Relaxed point defects in Zn3Sb2O8 (C2/c)

Each is one defect in a periodic cell, named by the atoms that it adds and removes. Nearby atoms may have rearranged, and its site needn't be the most stable one. Unless it was free, the lattice is the bulk crystal's, which may come from another functional.

One O vacancy (O63Sb16Zn24, charge +2), loosely relaxed in r2SCAN:
103
Lattice="-4.6176 0 -8.5286 8.8168 -8.3967 -0.0431 -8.8168 -8.3967 0.0431" pbc="T T T"
Zn -6.059 -12.44 -8.442
Zn -1.606 -8.254 -8.359
Zn -10.458 -8.221 -8.438
Zn -6.046 -4.034 -8.447
O -4.512 -3.069 -7.751
O -8.909 -7.302 -7.723
O -0.061 -7.292 -7.748
O -4.716 -15.937 -7.594
O -9.096 -11.761 -7.606
O -0.264 -11.762 -7.607
O -4.548 -11.496 -7.583
O -4.638 -7.545 -7.584
Sb -4.499 -9.564 -7.455
Sb -0.089 -5.394 -7.5
Sb -4.516 -1.168 -7.482
O 2.254 -9.574 -7.378
Sb -8.908 -5.402 -7.437
O -2.144 -13.812 -7.304
O -6.536 -9.509 -7.287
O -11.416 -9.407 -7.253
O -2.123 -5.4 -7.306
O -6.982 -5.263 -7.299
O -6.988 -13.616 -7.224
O -2.584 -9.454 -7.243
Zn -1.306 -2.165 -6.467
Zn -1.28 -10.627 -6.377
Zn 3.124 -6.379 -6.376
Zn -5.657 -6.339 -6.383
O -0.407 -13.765 -5.494
O 3.983 -9.571 -5.528
O 0.041 -9.459 -5.516
O -0.352 -5.364 -5.487
O -4.335 -5.223 -5.502
O -4.377 -13.637 -5.449
Sb 1.952 -9.675 -5.419
O -4.783 -9.639 -5.432
O -8.792 -9.501 -5.428
Sb -2.436 -13.829 -5.318
Sb -6.867 -9.506 -5.31
Sb -2.421 -5.387 -5.313
O -2.399 -11.759 -5.199
O 1.986 -11.558 -5.157
O -6.649 -7.522 -5.159
O -2.209 -3.358 -5.173
O -6.731 -11.435 -5.05
O 2.128 -7.575 -5.105
O -2.421 -15.716 -5.03
Zn -4.806 -11.794 -5.019
O -2.399 -7.283 -5.024
Zn 0.508 -3.936 -4.582
Zn 5.081 -8.569 -4.279
Zn -0.872 -8.236 -4.332
Zn -5.29 -4.046 -4.309
Zn 0.689 -12.8 -4.225
Zn -9.715 -8.274 -4.224
Zn -3.71 -8.551 -4.146
O -2.167 -9.524 -3.488
O 2.074 -9.462 -3.36
O -6.59 -5.3 -3.434
O -2.243 -1.111 -3.442
O -2.31 -13.454 -3.341
O -6.777 -9.22 -3.32
O -2.35 -5.034 -3.324
Sb -2.189 -11.422 -3.181
Sb -2.208 -3.01 -3.166
O -0.269 -11.58 -3.077
O -4.21 -11.431 -3.081
Sb 2.233 -7.556 -3.118
O 4.111 -7.275 -3.116
Sb -6.59 -7.192 -3.144
O 0.265 -7.219 -3.05
O -4.668 -7.36 -2.985
O -8.637 -7.2 -3.012
O -0.262 -3.133 -3.042
O -4.251 -3.031 -3.02
Zn -3.34 -14.582 -2.125
Zn 0.996 -10.542 -2.083
Zn -7.759 -10.406 -2.084
Zn -3.364 -6.2 -2.113
O -2.031 -7.375 -1.275
O 6.76 -7.351 -1.306
O 2.344 -3.229 -1.318
O 2.336 -11.574 -1.171
O -2.495 -11.426 -1.197
O 1.961 -7.257 -1.192
O -6.911 -7.194 -1.165
O -2.499 -3.014 -1.186
Sb -0.137 -15.583 -1.066
Sb -4.554 -11.421 -1.095
Sb 4.266 -11.417 -1.072
Sb -0.129 -7.194 -1.036
O 4.443 -5.055 -0.962
O 0.066 -9.246 -0.917
O -4.376 -5.045 -0.894
O 0.039 -0.821 -0.934
O -0.134 -13.682 -0.773
O -4.553 -9.529 -0.774
O 4.255 -9.504 -0.833
O -0.083 -5.307 -0.778
Zn 5.824 -8.576 -0.159
Zn -3.009 -8.567 -0.099
Zn 1.399 -12.784 -0.01
Zn 1.429 -4.332 -0.014

One O vacancy (O63Sb16Zn24, charge +1, atomic moments summing to 0.7 μB), relaxed in r2SCAN:
103
Lattice="-4.6176 0 -8.5286 8.8168 -8.3967 -0.0431 -8.8168 -8.3967 0.0431" pbc="T T T"
Zn -6.048 -12.442 -8.458
Zn -1.632 -8.255 -8.444
Zn -10.459 -8.231 -8.437
Zn -6.044 -4.043 -8.428
O -0.089 -7.297 -7.767
O -4.496 -3.083 -7.755
O -8.922 -7.305 -7.7
O -4.661 -15.946 -7.603
O -9.092 -11.77 -7.615
O -0.276 -11.769 -7.612
O -4.546 -11.517 -7.554
O -4.677 -7.571 -7.582
Sb -4.506 -9.579 -7.464
Sb -0.088 -5.403 -7.508
Sb -4.509 -1.185 -7.466
O 2.27 -9.58 -7.362
Sb -8.917 -5.4 -7.428
O -2.148 -13.797 -7.301
O -6.552 -9.558 -7.274
O -2.589 -9.461 -7.276
O -11.401 -9.435 -7.264
O -2.123 -5.389 -7.311
O -6.995 -5.241 -7.255
O -6.986 -13.611 -7.244
Zn -1.297 -2.193 -6.462
Zn -1.273 -10.602 -6.389
Zn -5.663 -6.354 -6.387
Zn 3.153 -6.376 -6.429
O -0.402 -13.753 -5.483
O 4.009 -9.575 -5.522
O 0.037 -9.453 -5.524
O -0.354 -5.377 -5.494
O -4.346 -5.228 -5.503
O -4.368 -13.651 -5.433
O -4.787 -9.656 -5.432
Sb 1.963 -9.582 -5.372
O -8.792 -9.515 -5.427
Sb -2.428 -13.829 -5.308
Sb -6.87 -9.54 -5.3
Sb -2.426 -5.396 -5.324
O -2.385 -11.754 -5.197
O 2.124 -7.55 -5.245
O -6.656 -7.549 -5.165
O -2.218 -3.37 -5.174
O 1.988 -11.475 -5.065
O -2.418 -7.293 -5.058
O -2.415 -15.721 -5.034
Zn -4.789 -11.803 -5.025
O -6.723 -11.465 -5.018
Zn 0.568 -4.041 -4.516
Zn -0.88 -8.245 -4.334
Zn -5.292 -4.032 -4.319
Zn 0.683 -12.754 -4.214
Zn 5.072 -8.585 -4.235
Zn -3.718 -8.548 -4.165
Zn -9.717 -8.282 -4.233
O -2.186 -9.519 -3.489
O -6.601 -5.307 -3.463
O 2.044 -9.216 -3.37
O -2.218 -1.133 -3.444
O -2.283 -13.45 -3.332
O -6.779 -9.232 -3.313
O -2.363 -5.053 -3.33
Sb -2.171 -11.414 -3.176
Sb -6.595 -7.196 -3.158
Sb 2.22 -7.213 -3.202
Sb -2.196 -3.03 -3.169
O -4.196 -11.439 -3.081
O -0.251 -11.538 -3.044
O -4.674 -7.359 -3.001
O 4.174 -7.379 -3.025
O -8.637 -7.215 -3.012
O 0.128 -7.214 -3.034
O -0.25 -3.168 -3.036
O -4.24 -3.036 -3.02
Zn 1.062 -10.403 -2.152
Zn -3.331 -14.613 -2.145
Zn -7.761 -10.422 -2.074
Zn -3.368 -6.215 -2.104
O 6.78 -7.347 -1.273
O 2.35 -3.252 -1.335
O 2.334 -11.544 -1.215
O -2.49 -11.424 -1.195
O -2.073 -7.371 -1.213
O 1.886 -7.273 -1.183
O -6.895 -7.199 -1.176
O -2.494 -3.045 -1.188
Sb -0.118 -15.59 -1.063
Sb -4.549 -11.435 -1.101
Sb 4.268 -11.419 -1.075
Sb -0.148 -7.22 -1.054
O 4.458 -5.062 -0.972
O 0.007 -9.282 -0.91
O -4.388 -5.053 -0.891
O 0.052 -0.833 -0.928
O -0.109 -13.688 -0.766
O -4.559 -9.539 -0.777
O 4.283 -9.522 -0.8
O -0.122 -5.329 -0.746
Zn -3.021 -8.59 -0.064
Zn 5.828 -8.569 -0.126
Zn 1.42 -4.372 -0.052
Zn 1.414 -12.746 -0.026

One Zn vacancy (O64Sb16Zn23, charge -2), loosely relaxed in r2SCAN:
103
Lattice="-4.6176 0 -8.5286 8.8168 -8.3967 -0.0431 -8.8168 -8.3967 0.0431" pbc="T T T"
Zn 1.226 -8.48 -8.539
Zn -1.644 -8.258 -8.533
Zn -6.042 -12.545 -8.379
Zn -10.448 -8.246 -8.429
Zn -6.028 -4.015 -8.433
O -4.518 -11.476 -7.77
O -0.166 -7.289 -7.767
O -8.898 -7.288 -7.731
O -4.496 -3.063 -7.743
O -4.585 -15.978 -7.623
O -0.223 -11.754 -7.622
O -9.14 -11.737 -7.61
O -4.658 -7.555 -7.611
Sb -4.501 -9.589 -7.472
Sb -0.083 -5.385 -7.487
Sb -4.498 -1.148 -7.47
Sb -8.895 -5.389 -7.431
O -2.092 -13.765 -7.33
O -6.544 -9.555 -7.295
O 2.268 -9.595 -7.341
O -11.373 -9.463 -7.265
O -2.574 -9.45 -7.317
O -2.149 -5.373 -7.327
O -6.967 -5.242 -7.27
O -7.046 -13.633 -7.248
Zn -1.249 -10.578 -6.418
Zn -5.667 -6.395 -6.387
Zn -1.267 -2.183 -6.399
O -0.368 -13.769 -5.49
O -4.287 -13.633 -5.524
O -4.79 -9.556 -5.479
O 4.032 -9.595 -5.519
O -8.76 -9.451 -5.456
O 0.04 -9.464 -5.508
O -0.425 -5.37 -5.487
O -4.367 -5.242 -5.502
Sb -2.433 -13.781 -5.329
Sb -6.832 -9.588 -5.302
Sb 1.982 -9.544 -5.346
Sb -2.438 -5.389 -5.343
O -2.192 -11.736 -5.163
O -6.675 -7.555 -5.163
O 2.07 -7.581 -5.195
O -2.293 -3.357 -5.195
O -2.349 -15.685 -5.05
O 1.984 -11.46 -5.074
O -6.813 -11.476 -5.002
O -2.435 -7.288 -5.043
Zn -5.291 -12.547 -4.39
Zn 5.075 -8.477 -4.322
Zn -0.886 -8.247 -4.344
Zn 0.693 -4.38 -4.25
Zn -5.305 -4.018 -4.337
Zn 0.671 -12.725 -4.216
Zn -3.732 -8.563 -4.175
Zn -9.689 -8.258 -4.239
O -6.609 -5.305 -3.477
O -2.235 -1.113 -3.506
O -2.205 -9.506 -3.444
O 2.191 -5.294 -3.439
O -2.298 -13.441 -3.317
O 2.08 -9.263 -3.322
O -6.747 -9.233 -3.315
Sb 2.224 -7.207 -3.278
O -2.367 -5.038 -3.348
Sb -2.177 -11.417 -3.174
Sb -6.605 -7.2 -3.161
Sb -2.198 -3.004 -3.207
O -4.229 -11.45 -3.057
O 4.151 -7.349 -3.052
O 0.154 -7.218 -3.062
O -0.271 -3.161 -3.071
O -0.247 -11.532 -3.014
O -4.672 -7.336 -3.018
O -8.631 -7.229 -2.984
O -4.239 -3.04 -3.028
Zn -3.357 -14.598 -2.122
Zn -7.783 -10.416 -2.121
Zn 1.068 -10.415 -2.124
Zn -3.358 -6.205 -2.122
O 6.767 -7.351 -1.281
O 1.914 -7.23 -1.261
O 2.349 -3.137 -1.275
O 2.373 -11.558 -1.22
O -2.487 -11.451 -1.187
O -2.044 -7.337 -1.228
O -6.87 -7.219 -1.183
O -2.476 -3.042 -1.217
Sb -4.539 -11.418 -1.07
Sb 4.299 -11.401 -1.08
Sb -0.111 -7.2 -1.085
Sb -0.123 -15.604 -1.011
O 4.399 -5.045 -0.97
O 0.021 -0.867 -0.967
O 0.031 -9.233 -0.93
O -4.349 -5.038 -0.897
O -0.092 -13.692 -0.848
O -4.513 -9.506 -0.802
O 4.335 -9.51 -0.784
O -0.109 -5.306 -0.769
Zn -2.985 -8.566 -0.073
Zn 1.431 -4.332 -0.075
Zn 1.409 -12.778 -0.043

One Zn vacancy (O64Sb16Zn23, charge -1, atomic moments summing to 0.9 μB), loosely relaxed in r2SCAN:
103
Lattice="-4.6176 0 -8.5286 8.8168 -8.3967 -0.0431 -8.8168 -8.3967 0.0431" pbc="T T T"
Zn 1.228 -8.497 -8.547
Zn -1.64 -8.26 -8.531
Zn -6.02 -12.532 -8.419
Zn -10.448 -8.246 -8.428
Zn -6.029 -4.014 -8.434
O -0.147 -7.276 -7.77
O -4.519 -11.499 -7.734
O -8.902 -7.288 -7.728
O -4.498 -3.062 -7.742
O -4.588 -15.973 -7.621
O -0.227 -11.756 -7.626
O -9.13 -11.743 -7.602
O -4.658 -7.561 -7.61
Sb -4.499 -9.59 -7.47
Sb -0.135 -5.38 -7.488
Sb -4.498 -1.149 -7.464
Sb -8.887 -5.39 -7.441
O -2.101 -13.759 -7.323
O -7.047 -13.591 -7.257
O -6.543 -9.569 -7.299
O 2.269 -9.596 -7.343
O -11.373 -9.461 -7.264
O -2.573 -9.457 -7.321
O -2.169 -5.375 -7.322
O -6.964 -5.245 -7.276
Zn -1.244 -10.579 -6.42
Zn -5.667 -6.395 -6.387
Zn -1.274 -2.182 -6.397
O -0.349 -13.772 -5.494
O -4.293 -13.612 -5.509
O -4.791 -9.571 -5.478
O 4.031 -9.595 -5.516
O -8.761 -9.459 -5.454
O 0.039 -9.463 -5.508
O -0.416 -5.361 -5.494
O -4.37 -5.246 -5.496
Sb 1.981 -9.545 -5.351
Sb -2.387 -13.779 -5.328
Sb -6.835 -9.589 -5.308
Sb -2.448 -5.389 -5.332
O -2.204 -11.745 -5.173
O -6.675 -7.561 -5.165
O 2.07 -7.577 -5.197
O -2.289 -3.358 -5.19
O 1.986 -11.459 -5.076
O -2.365 -15.676 -5.045
O -6.811 -11.502 -5.045
O -2.428 -7.288 -5.047
Zn -5.31 -12.533 -4.359
Zn 5.072 -8.495 -4.314
Zn -0.884 -8.246 -4.344
Zn -5.304 -4.017 -4.333
Zn 0.688 -12.723 -4.218
Zn -3.733 -8.561 -4.183
Zn -9.693 -8.263 -4.241
Zn 0.674 -4.375 -4.224
O -2.208 -9.508 -3.452
O -6.605 -5.31 -3.47
O 2.195 -5.291 -3.45
O -2.233 -1.107 -3.495
O -2.316 -13.441 -3.327
O 2.086 -9.263 -3.326
O -6.751 -9.247 -3.321
Sb 2.219 -7.215 -3.277
O -2.359 -5.037 -3.342
Sb -2.176 -11.412 -3.18
Sb -6.602 -7.204 -3.165
Sb -2.197 -3.001 -3.202
O -4.23 -11.456 -3.057
O 4.153 -7.327 -3.075
O 0.158 -7.215 -3.062
O -0.269 -3.149 -3.062
O -0.251 -11.545 -3.013
O -4.672 -7.346 -3.016
O -8.634 -7.231 -2.983
O -4.237 -3.035 -3.029
Zn -3.357 -14.604 -2.123
Zn -7.781 -10.412 -2.105
Zn 1.066 -10.412 -2.139
Zn -3.358 -6.21 -2.122
O 1.919 -7.231 -1.261
O 2.353 -3.151 -1.277
O -2.487 -11.456 -1.191
O 2.372 -11.546 -1.227
O -2.043 -7.345 -1.231
O 6.766 -7.323 -1.25
O -6.873 -7.218 -1.183
O -2.478 -3.036 -1.214
Sb -4.539 -11.412 -1.068
Sb 4.299 -11.398 -1.084
Sb -0.113 -7.204 -1.082
Sb -0.116 -15.612 -1.012
O 4.418 -5.044 -0.959
O 0.015 -0.866 -0.961
O 0.032 -9.245 -0.926
O -4.357 -5.038 -0.902
O -0.091 -13.688 -0.838
O -4.511 -9.509 -0.795
O 4.333 -9.503 -0.789
O -0.114 -5.31 -0.775
Zn 1.429 -12.77 -0.063
Zn -2.984 -8.563 -0.069
Zn 1.413 -4.33 -0.075

One Sb vacancy (O64Sb15Zn24, charge -5), loosely relaxed in r2SCAN:
103
Lattice="-4.6176 0 -8.5286 8.8168 -8.3967 -0.0431 -8.8168 -8.3967 0.0431" pbc="T T T"
Zn -7.587 -8.502 -8.462
Zn 1.051 -8.495 -8.477
Zn -5.87 -4.039 -8.463
Zn -6.044 -12.439 -8.41
Zn -10.462 -8.241 -8.392
O -4.521 -11.466 -7.766
O -0.28 -11.701 -7.655
O -8.953 -7.233 -7.66
O -0.148 -7.247 -7.707
O -4.613 -15.937 -7.564
O -4.802 -7.562 -7.605
O -4.518 -3.053 -7.592
O -8.926 -11.718 -7.525
Sb -4.465 -9.544 -7.473
O -2.597 -9.458 -7.359
Sb -0.052 -5.4 -7.403
Sb -8.91 -5.324 -7.436
O -2.073 -5.224 -7.36
Sb -4.527 -1.191 -7.407
O -2.145 -13.715 -7.301
O -6.533 -9.605 -7.285
O 2.246 -9.524 -7.303
O -6.989 -5.183 -7.275
O -6.93 -13.652 -7.25
O -11.393 -9.393 -7.177
Zn -1.303 -10.457 -6.458
Zn -5.724 -6.381 -6.393
Zn -1.274 -2.228 -6.432
Zn 3.118 -6.448 -6.277
O -0.383 -13.684 -5.493
O -4.786 -9.522 -5.464
O 4.031 -9.483 -5.467
O -8.755 -9.447 -5.508
O -4.396 -5.273 -5.496
O -4.375 -13.616 -5.432
O 0.013 -9.538 -5.394
Sb -2.459 -5.368 -5.434
O -0.419 -5.34 -5.424
Sb -2.449 -13.739 -5.303
Sb -6.824 -9.66 -5.296
O 1.935 -7.525 -5.306
O -2.268 -11.717 -5.179
Sb 1.969 -9.434 -5.237
O -6.707 -7.585 -5.157
O -2.321 -3.342 -5.204
O -2.328 -15.641 -5.09
O -6.781 -11.513 -5.062
O 2.011 -11.41 -5.129
O -2.441 -7.268 -5.112
Zn -0.835 -8.163 -4.373
Zn -5.297 -3.973 -4.397
Zn 0.711 -12.625 -4.269
Zn -9.665 -8.262 -4.305
Zn -3.708 -8.503 -4.232
Zn 5.143 -8.494 -4.229
Zn -5.453 -12.557 -4.124
Zn 0.516 -5.201 -3.682
O -2.21 -9.47 -3.454
O -6.623 -5.318 -3.526
O -2.139 -1.148 -3.506
O -2.413 -5.063 -3.401
O -2.337 -13.401 -3.313
O 2.096 -9.385 -3.277
O -6.807 -9.257 -3.286
Sb -2.207 -11.367 -3.186
Sb -6.618 -7.216 -3.18
Sb -2.152 -3.053 -3.215
O -4.207 -3.054 -3.067
O -0.291 -11.581 -2.994
O -4.235 -11.388 -2.982
O -4.689 -7.355 -3.005
O 4.35 -7.309 -3.042
O -8.654 -7.227 -2.986
O -0.149 -7.015 -3.042
O 2.227 -5.06 -2.972
O -0.251 -3.305 -3.04
Zn -3.309 -14.594 -2.056
Zn 1.006 -10.422 -2.119
Zn -3.332 -6.224 -2.126
Zn 1.063 -2.192 -2.126
Zn 3.027 -8.16 -2.01
O 2.367 -11.607 -1.295
O -2.462 -11.407 -1.185
O 6.788 -7.378 -1.183
O -6.878 -7.211 -1.178
O -2.473 -3.096 -1.22
Sb 4.292 -11.395 -1.13
O -2.097 -7.289 -1.107
Sb -0.115 -7.206 -1.111
Sb -0.118 -15.633 -1.017
Sb -4.499 -11.372 -0.97
O 4.314 -9.495 -0.981
O 1.814 -7.149 -0.978
Zn 1.97 -5.107 -0.999
O 2.4 -3.087 -1.03
O -0.048 -9.256 -0.946
O -4.38 -5.044 -0.906
O 4.465 -5.006 -0.9
O 0.104 -0.861 -0.907
O -0.098 -13.722 -0.781
O -0.068 -5.29 -0.817
O -4.48 -9.463 -0.699
Zn 1.404 -12.718 -0.058

One Sb vacancy (O64Sb15Zn24, charge -4, atomic moments summing to 0.9 μB), loosely relaxed in r2SCAN:
103
Lattice="-4.6176 0 -8.5286 8.8168 -8.3967 -0.0431 -8.8168 -8.3967 0.0431" pbc="T T T"
Zn -7.601 -8.525 -8.463
Zn 1.06 -8.495 -8.461
Zn -5.871 -4.037 -8.463
Zn -6.035 -12.433 -8.426
Zn -10.468 -8.219 -8.393
O -4.515 -11.472 -7.759
O -0.27 -11.705 -7.654
O -8.946 -7.245 -7.661
O -0.134 -7.24 -7.696
O -4.601 -15.935 -7.574
O -4.792 -7.563 -7.611
O -4.498 -3.05 -7.629
O -8.965 -11.72 -7.543
Sb -4.464 -9.553 -7.465
Sb -0.042 -5.397 -7.39
Sb -8.899 -5.331 -7.441
Sb -4.529 -1.188 -7.406
O -2.137 -13.726 -7.304
O -6.54 -9.621 -7.274
O 2.255 -9.52 -7.296
O -2.594 -9.446 -7.346
O -6.976 -5.191 -7.284
O -2.07 -5.233 -7.345
O -6.926 -13.619 -7.235
O -11.388 -9.41 -7.207
Zn -1.285 -10.445 -6.463
Zn -5.714 -6.38 -6.39
Zn -1.274 -2.218 -6.418
Zn 3.12 -6.46 -6.32
O -0.375 -13.698 -5.498
O -8.751 -9.458 -5.487
O -4.789 -9.54 -5.456
O 4.049 -9.481 -5.462
O -4.391 -5.261 -5.501
O -4.369 -13.632 -5.447
O 0.028 -9.518 -5.399
Sb -2.457 -5.367 -5.414
O -0.417 -5.329 -5.417
Sb -2.434 -13.74 -5.309
Sb -6.819 -9.653 -5.282
O 1.966 -7.515 -5.292
O -2.26 -11.72 -5.191
Sb 1.986 -9.427 -5.233
O -6.7 -7.583 -5.158
O -2.318 -3.339 -5.194
O -2.343 -15.644 -5.082
O 2.012 -11.405 -5.134
O -2.441 -7.265 -5.104
O -6.807 -11.513 -4.988
Zn -0.831 -8.157 -4.382
Zn -5.3 -3.967 -4.4
Zn 0.715 -12.629 -4.279
Zn -9.675 -8.26 -4.3
Zn -5.386 -12.515 -4.214
Zn -3.708 -8.505 -4.232
Zn 5.112 -8.448 -4.214
Zn 0.4 -5.167 -3.613
O -2.208 -9.474 -3.46
O -6.621 -5.31 -3.524
O -2.16 -1.133 -3.496
O -2.395 -5.056 -3.388
O -2.342 -13.405 -3.321
O 2.106 -9.389 -3.27
O -6.805 -9.248 -3.28
Sb -2.204 -11.372 -3.201
Sb -6.619 -7.207 -3.18
Sb -2.169 -3.038 -3.206
O -4.214 -3.057 -3.062
O -0.289 -11.586 -3.003
O -4.235 -11.409 -3.002
O -4.687 -7.353 -3.008
O 4.295 -7.267 -3.014
O -8.657 -7.222 -2.992
O -0.145 -6.999 -3.048
O 2.252 -5.078 -3.012
O -0.252 -3.304 -3.029
Zn 1.005 -10.435 -2.13
Zn -3.328 -6.233 -2.127
Zn 1.025 -2.129 -2.119
Zn -3.302 -14.591 -2.049
Zn 3.053 -8.237 -1.938
O 2.371 -11.598 -1.281
O -2.47 -11.411 -1.196
O 6.783 -7.37 -1.179
O -6.882 -7.202 -1.181
O 2.391 -3.191 -1.204
O -2.469 -3.09 -1.218
Sb 4.298 -11.408 -1.123
O -2.102 -7.315 -1.113
Sb -0.128 -7.221 -1.115
Sb -0.119 -15.628 -1.027
Sb -4.501 -11.388 -0.996
O 4.327 -9.501 -0.97
O 1.812 -7.113 -1.035
O -0.031 -9.258 -0.944
O -0.076 -5.289 -0.854
O -4.375 -5.052 -0.907
O 4.446 -5.014 -0.897
O 0.088 -0.853 -0.907
O -0.1 -13.716 -0.785
Zn 1.943 -5.126 -0.819
O -4.511 -9.484 -0.708
Zn 1.41 -12.726 -0.059

One interstitial O atom (O65Sb16Zn24, charge -2), loosely relaxed in r2SCAN:
105
Lattice="-4.6176 0 -8.5286 8.8168 -8.3967 -0.0431 -8.8168 -8.3967 0.0431" pbc="T T T"
O -4.32 -11.322 -8.487
Zn -6.059 -4.059 -8.493
Zn -1.725 -8.238 -8.401
Zn -5.994 -12.307 -8.204
O -8.997 -7.27 -7.778
O -0.155 -7.305 -7.708
O -4.534 -3.132 -7.71
O -4.674 -16.018 -7.611
O -9.044 -11.768 -7.598
O -0.249 -11.746 -7.621
O -4.512 -7.486 -7.62
Sb -8.906 -5.385 -7.451
Sb -0.089 -5.398 -7.471
Sb -4.503 -1.233 -7.488
Sb -4.589 -9.662 -7.445
O -6.989 -13.708 -7.264
O -2.134 -13.724 -7.347
O 2.261 -9.603 -7.34
O -11.39 -9.477 -7.268
O -2.635 -9.498 -7.269
O -6.549 -9.129 -7.314
O -2.132 -5.364 -7.318
O -6.976 -5.284 -7.305
O -5.708 -11.199 -6.412
Zn -1.289 -10.592 -6.409
Zn -5.671 -6.503 -6.397
Zn 3.145 -6.447 -6.436
Zn -1.237 -2.195 -6.419
O -0.395 -13.762 -5.509
O -4.355 -13.696 -5.533
O 4.027 -9.604 -5.529
O -8.706 -9.498 -5.512
O 0.044 -9.478 -5.512
O -4.775 -9.195 -5.45
O -4.367 -5.285 -5.479
O -0.393 -5.331 -5.481
Sb -2.439 -13.794 -5.358
Sb -6.753 -9.662 -5.336
Sb 1.974 -9.628 -5.337
Sb -2.437 -5.387 -5.333
O -2.3 -11.768 -5.187
O 2.149 -7.621 -5.216
O -6.803 -7.491 -5.156
O -2.275 -3.351 -5.207
O -2.375 -15.7 -5.116
O 2.006 -11.528 -5.118
O -2.346 -7.273 -5.002
Zn -5.358 -12.312 -4.589
Zn -9.621 -8.242 -4.376
O -7.012 -11.318 -4.28
Zn 5.133 -8.562 -4.309
Zn -0.85 -8.289 -4.271
Zn -5.288 -4.063 -4.295
Zn 0.67 -12.739 -4.238
Zn -3.684 -8.466 -4.089
Zn 0.629 -4.513 -4.019
O 2.287 -5.396 -3.59
O -2.144 -1.106 -3.539
O -2.352 -13.487 -3.357
O -2.201 -9.534 -3.438
O -6.636 -5.261 -3.412
O -2.381 -5.015 -3.355
O 1.989 -9.29 -3.334
O -6.691 -9.118 -3.296
Sb -2.206 -11.446 -3.178
Sb 2.247 -7.268 -3.212
Sb -6.617 -7.167 -3.2
Sb -2.199 -2.992 -3.206
O -0.283 -11.555 -3.07
O -4.232 -11.487 -3.069
O 4.178 -7.438 -3.068
O 0.198 -7.173 -3.064
O -4.215 -2.983 -3.06
O -4.682 -7.262 -2.968
O -8.681 -7.204 -3.022
O -0.342 -3.267 -2.875
Zn -7.664 -10.492 -2.315
Zn -3.362 -14.651 -2.127
Zn -3.36 -6.152 -2.124
Zn 0.937 -10.492 -1.94
O 2.431 -11.662 -1.426
O 6.729 -7.443 -1.276
O -2.041 -7.265 -1.28
O -2.498 -11.483 -1.185
O -6.925 -7.168 -1.186
O 1.956 -7.206 -1.234
O 2.371 -3.159 -1.227
O -2.513 -2.979 -1.198
Sb -0.158 -15.664 -1.087
Sb -4.524 -11.447 -1.077
Sb 4.287 -11.387 -1.094
O -0.038 -9.123 -0.953
Sb -0.107 -7.169 -1.049
O 0.102 -0.893 -0.964
O 4.439 -5.091 -0.942
O -4.346 -5.013 -0.901
O -4.529 -9.535 -0.807
O 4.231 -9.501 -0.76
O -0.095 -5.263 -0.84
O -0.199 -13.79 -0.713
Zn 1.463 -12.913 -0.287
Zn -3.044 -8.473 -0.165
Zn 1.419 -4.345 -0.063
Zn 5.773 -8.564 -0.033
Zn -5.878 -8.282 0.025

One interstitial O atom (O65Sb16Zn24, charge -1, atomic moments summing to 0.9 μB), loosely relaxed in r2SCAN:
105
Lattice="-4.6176 0 -8.5286 8.8168 -8.3967 -0.0431 -8.8168 -8.3967 0.0431" pbc="T T T"
Zn -1.646 -8.228 -8.496
Zn -6.097 -12.288 -8.146
O -4.423 -11.367 -7.917
O -8.951 -7.273 -7.786
O -0.126 -7.32 -7.738
O -4.529 -3.109 -7.749
O -4.637 -15.985 -7.63
O -9.05 -11.785 -7.59
O -0.267 -11.742 -7.639
O -4.547 -7.463 -7.637
Sb -4.467 -9.496 -7.463
Sb -8.92 -5.38 -7.47
Sb -0.095 -5.419 -7.482
Sb -4.477 -1.207 -7.52
O -6.994 -13.811 -7.369
O 2.284 -9.577 -7.385
O -2.141 -13.735 -7.338
O -11.368 -9.462 -7.279
O -2.544 -9.407 -7.279
O -6.468 -9.323 -7.322
O -2.135 -5.383 -7.328
O -6.987 -5.256 -7.34
Zn 3.18 -6.42 -6.455
Zn -1.271 -10.586 -6.404
Zn -5.695 -6.413 -6.418
Zn -1.238 -2.196 -6.419
O -6.293 -11.503 -6.127
O 4.038 -9.59 -5.56
O -0.379 -13.767 -5.524
O -4.349 -13.67 -5.506
O -8.707 -9.483 -5.511
O -4.739 -9.496 -5.462
O 0.06 -9.457 -5.526
O -0.397 -5.356 -5.48
O -4.368 -5.253 -5.53
Sb 1.991 -9.603 -5.398
Sb -2.426 -13.784 -5.348
Sb -6.779 -9.691 -5.308
Sb -2.446 -5.393 -5.344
O -2.26 -11.759 -5.179
O -6.682 -7.553 -5.193
O 2.169 -7.594 -5.239
O -2.272 -3.359 -5.205
O -2.369 -15.689 -5.104
O 1.992 -11.499 -5.135
O -2.406 -7.286 -5.033
Zn -5.391 -12.391 -4.445
Zn -5.293 -4.041 -4.353
Zn 0.667 -12.731 -4.253
Zn 5.129 -8.551 -4.317
Zn -0.881 -8.264 -4.335
Zn -9.632 -8.238 -4.35
O -7.058 -11.309 -4.115
Zn -3.719 -8.531 -4.133
Zn 0.554 -4.547 -3.96
O 2.245 -5.385 -3.561
O -2.192 -9.528 -3.451
O -6.615 -5.263 -3.476
O -2.161 -1.115 -3.549
O -2.326 -13.467 -3.352
O 2.049 -9.274 -3.385
O -2.396 -5.032 -3.36
O -6.69 -9.117 -3.297
Sb -2.19 -11.436 -3.172
Sb 2.268 -7.261 -3.243
Sb -6.591 -7.161 -3.217
Sb -2.23 -2.999 -3.205
O -4.222 -11.481 -3.053
O 4.193 -7.4 -3.081
O 0.2 -7.2 -3.098
O -4.259 -3 -3.063
O -0.261 -11.554 -3.045
O -4.659 -7.287 -3.01
O -8.648 -7.174 -3.044
O -0.375 -3.267 -2.831
Zn -7.703 -10.457 -2.269
Zn -3.341 -14.62 -2.122
Zn 1.019 -10.416 -2.125
Zn -3.357 -6.186 -2.112
O 2.346 -11.569 -1.296
O 6.773 -7.416 -1.327
O -2.022 -7.319 -1.27
O 1.953 -7.21 -1.267
O -2.49 -11.472 -1.176
O -6.895 -7.151 -1.205
O 2.365 -3.138 -1.22
O -2.546 -2.996 -1.209
Sb -0.123 -15.6 -1.095
Sb -4.528 -11.442 -1.064
Sb 4.255 -11.391 -1.103
Sb -0.094 -7.177 -1.103
O 4.423 -5.083 -0.954
O 0.118 -0.85 -0.984
O 0.069 -9.175 -0.948
O -0.089 -5.28 -0.852
O -4.391 -5.02 -0.926
O -4.5 -9.533 -0.785
O 4.269 -9.494 -0.834
O -0.191 -13.719 -0.712
Zn 1.395 -12.805 -0.151
Zn 5.815 -8.552 -0.105
Zn -2.995 -8.521 -0.104
Zn 1.423 -4.345 -0.066
Zn -5.85 -8.265 0.017
Zn -1.433 -4.04 0.003
